Relaxed structures from a DFT study of P at the Σ11 (113)[1-10] symmetric tilt grain boundary in fcc Rh

They can include metastable forms and reference structures, such as a clean host or a free molecule. Learned potentials proposed many of the starting structures, and made any amorphous part.

A bicrystal and its third vector (PRh168), relaxed in r2SCAN:
169
Lattice="9.4061 4.4566 0 0 8.9132 0 0 0 27.8409" pbc="T T T"
Rh 1.343 3.246 0
Rh 4.031 3.246 0
Rh 6.718 3.244 0
Rh -0.001 7.702 0
Rh 2.687 7.701 0
Rh 5.374 7.702 0
Rh 8.062 7.701 0
Rh 1.343 5.676 1.267
Rh 4.03 5.676 1.267
Rh 6.717 5.676 1.268
Rh 9.405 5.676 1.268
Rh 2.687 10.133 1.268
Rh 5.375 10.133 1.268
Rh 8.063 10.132 1.268
Rh 0 3.659 2.326
Rh 2.687 3.659 2.326
Rh 5.373 3.659 2.326
Rh 1.343 8.115 2.326
Rh 4.03 8.115 2.326
Rh 6.719 8.115 2.325
Rh 8.061 12.571 2.325
Rh 1.343 1.636 3.507
Rh 0.001 6.092 3.509
Rh 2.687 6.092 3.509
Rh 5.373 6.092 3.509
Rh 8.061 6.092 3.507
Rh 4.031 10.549 3.507
Rh 6.719 10.548 3.507
Rh 1.344 4.058 4.647
Rh 4.03 4.058 4.647
Rh 6.717 4.058 4.644
Rh 0 8.514 4.643
Rh 2.687 8.515 4.646
Rh 5.374 8.514 4.643
Rh 8.062 8.515 4.644
Rh 2.687 2.033 5.791
Rh 1.344 6.491 5.794
Rh 4.03 6.491 5.794
Rh 6.715 6.49 5.791
Rh 9.405 6.49 5.79
Rh 5.374 10.947 5.79
Rh 8.065 10.946 5.791
Rh 0.001 4.466 6.94
Rh 2.686 4.466 6.941
Rh 5.372 4.466 6.94
Rh 8.062 4.464 6.935
Rh 1.343 8.921 6.937
Rh 4.03 8.921 6.937
Rh 6.717 8.921 6.935
Rh 1.34 2.437 8.08
Rh 4.033 2.437 8.08
Rh 0.003 6.897 8.087
Rh 2.687 6.894 8.09
Rh 5.37 6.897 8.087
Rh 8.053 6.895 8.069
Rh 6.726 11.352 8.07
Rh 1.343 4.869 9.241
Rh 4.03 4.869 9.241
Rh 6.722 4.876 9.229
Rh 9.404 4.87 9.228
Rh 2.686 9.318 9.224
Rh 5.375 9.327 9.227
Rh 8.057 9.333 9.229
Rh 2.686 2.818 10.343
Rh 5.391 2.844 10.337
Rh 9.387 7.301 10.337
Rh 1.34 7.287 10.385
Rh 4.033 7.287 10.385
Rh 6.718 7.304 10.369
Rh 8.06 11.761 10.369
Rh 1.339 0.793 11.531
Rh 2.686 5.281 11.537
Rh 5.407 5.283 11.539
Rh 4.034 9.707 11.531
Rh 9.372 9.739 11.539
Rh 8.061 5.291 11.557
Rh 6.718 9.748 11.558
Rh 1.246 3.152 12.589
Rh 4.128 3.152 12.59
Rh 6.734 3.268 12.636
Rh 5.396 7.739 12.619
Rh 8.046 7.725 12.635
Rh 2.687 7.75 12.628
Rh 9.384 12.195 12.619
P 2.687 4.206 13.919
Rh 6.734 5.685 13.919
Rh 9.376 5.653 13.919
Rh 1.231 5.84 13.92
Rh 4.143 5.84 13.92
Rh 2.687 10.093 13.919
Rh 5.403 10.109 13.919
Rh 8.046 10.142 13.919
Rh 1.246 3.152 15.25
Rh 6.734 3.268 15.206
Rh 5.396 7.739 15.222
Rh 8.045 7.725 15.206
Rh 2.687 7.75 15.214
Rh 9.383 12.196 15.222
Rh 4.128 3.152 15.25
Rh 1.34 0.795 16.308
Rh 2.687 5.282 16.303
Rh 5.408 5.284 16.301
Rh 8.062 5.293 16.281
Rh 4.034 9.708 16.308
Rh 6.719 9.75 16.282
Rh 9.373 9.741 16.301
Rh 2.687 2.818 17.496
Rh 5.392 2.845 17.502
Rh 1.341 7.287 17.455
Rh 4.034 7.287 17.455
Rh 6.719 7.305 17.472
Rh 9.388 7.301 17.502
Rh 8.061 11.762 17.472
Rh 1.343 4.868 18.6
Rh 4.031 4.868 18.6
Rh 6.723 4.875 18.612
Rh 9.404 4.869 18.613
Rh 2.687 9.317 18.617
Rh 5.376 9.326 18.613
Rh 8.057 9.332 18.612
Rh 1.34 2.438 19.76
Rh 4.034 2.438 19.76
Rh 0.003 6.898 19.754
Rh 2.687 6.895 19.751
Rh 5.371 6.898 19.754
Rh 8.053 6.896 19.771
Rh 6.727 11.352 19.771
Rh 0.002 4.466 20.9
Rh 2.687 4.466 20.9
Rh 5.372 4.466 20.9
Rh 8.063 4.465 20.906
Rh 1.344 8.922 20.904
Rh 4.03 8.922 20.904
Rh 6.717 8.922 20.906
Rh 1.344 6.491 22.047
Rh 4.03 6.491 22.047
Rh -0.001 2.033 22.051
Rh 2.687 2.033 22.05
Rh 6.715 6.489 22.05
Rh 5.375 10.946 22.051
Rh 8.065 10.946 22.05
Rh 1.344 4.06 23.193
Rh 4.03 4.06 23.193
Rh 6.718 4.059 23.197
Rh 0 8.516 23.198
Rh 2.687 8.517 23.195
Rh 5.374 8.516 23.198
Rh 8.062 8.516 23.197
Rh 1.342 1.636 24.335
Rh 0 6.092 24.333
Rh 2.686 6.092 24.333
Rh 5.373 6.092 24.333
Rh 8.061 6.092 24.334
Rh 4.031 10.549 24.335
Rh 6.718 10.548 24.334
Rh 0 3.658 25.515
Rh 2.687 3.658 25.515
Rh 5.373 3.657 25.515
Rh 1.343 8.114 25.515
Rh 4.03 8.114 25.515
Rh 6.719 8.113 25.517
Rh 8.061 12.57 25.516
Rh 1.343 5.676 26.574
Rh 4.03 5.676 26.574
Rh 6.717 5.676 26.573
Rh 9.405 5.676 26.573
Rh 2.687 10.133 26.574
Rh 5.375 10.133 26.573
Rh 8.063 10.132 26.573

A bicrystal and its third vector (PRh72), relaxed in r2SCAN:
73
Lattice="4.0312 4.4566 0 -4.0312 4.4566 0.0001 -0.0003 0.0002 28.0043" pbc="T T T"
Rh -1.344 3.235 0.001
Rh 1.344 3.235 0.001
Rh 0 7.692 0.001
Rh 0 1.209 1.267
Rh -1.344 5.666 1.267
Rh 1.344 5.666 1.268
Rh -2.687 3.649 2.328
Rh 0 3.648 2.328
Rh 2.688 3.647 2.327
Rh -1.344 1.626 3.509
Rh 1.343 1.625 3.509
Rh 0.001 6.082 3.509
Rh 1.344 4.049 4.645
Rh -1.344 4.05 4.646
Rh 0.001 8.506 4.645
Rh 0.003 2.025 5.793
Rh -1.343 6.483 5.795
Rh 1.341 6.481 5.793
Rh -2.689 4.458 6.941
Rh 0.003 4.458 6.941
Rh 2.688 4.457 6.94
Rh -1.343 2.429 8.061
Rh 1.342 2.432 8.086
Rh 0.002 6.888 8.086
Rh -0.005 0.404 9.244
Rh -1.343 4.861 9.225
Rh 1.35 4.86 9.244
Rh -0.013 2.832 10.349
Rh 1.357 7.288 10.349
Rh -1.343 7.283 10.353
Rh -2.668 5.265 11.534
Rh -0.019 5.265 11.534
Rh 2.688 5.305 11.552
Rh 1.266 3.192 12.606
Rh 0.079 7.649 12.606
Rh -1.343 3.301 12.679
Rh 0.092 1.334 14.003
P 2.687 4.15 14.003
Rh -1.343 5.641 14.003
Rh 1.253 5.792 14.003
Rh -1.344 3.301 15.327
Rh 1.266 3.192 15.4
Rh 0.078 7.649 15.401
Rh -2.668 5.265 16.472
Rh -0.019 5.265 16.472
Rh 2.688 5.305 16.455
Rh -0.013 2.832 17.657
Rh -1.344 7.283 17.654
Rh 1.357 7.289 17.657
Rh -0.005 0.404 18.763
Rh -1.344 4.861 18.782
Rh 1.349 4.861 18.762
Rh -1.344 2.429 19.945
Rh 1.342 2.432 19.92
Rh 0.002 6.889 19.92
Rh -2.69 4.459 21.066
Rh 0.002 4.459 21.066
Rh 2.687 4.458 21.066
Rh 0.003 2.025 22.214
Rh -1.344 6.483 22.212
Rh 1.341 6.482 22.214
Rh 1.343 4.05 23.361
Rh -1.344 4.051 23.36
Rh 0 8.507 23.361
Rh -1.344 1.626 24.498
Rh 1.343 1.625 24.498
Rh 0.001 6.082 24.498
Rh -2.687 3.649 25.678
Rh 0 3.649 25.679
Rh 2.687 3.648 25.679
Rh 0 1.209 26.739
Rh -1.344 5.666 26.74
Rh 1.344 5.666 26.74
